Relaxed crystal structures

Cu2SiTeS2 (Imm2), relaxed in r2SCAN:
{"group": "Imm2", "cell": {"a": 3.885, "b": 11.238, "c": 5.528}, "sites": [["Cu", "4d", 0, 0.3172, 0], ["Si", "2a", 0, 0, 0.0909], ["Te", "2b", 0, 0.5, 0.2902], ["S", "4d", 0, 0.1649, 0.2802]]}

Cu2SnTeS2 (Imm2), relaxed in r2SCAN:
{"group": "Imm2", "cell": {"a": 4.032, "b": 11.899, "c": 5.647}, "sites": [["Cu", "4d", 0, 0.3123, 0], ["Sn", "2a", 0, 0, 0.0874], ["Te", "2b", 0, 0.5, 0.2473], ["S", "4d", 0, 0.1798, 0.2962]]}
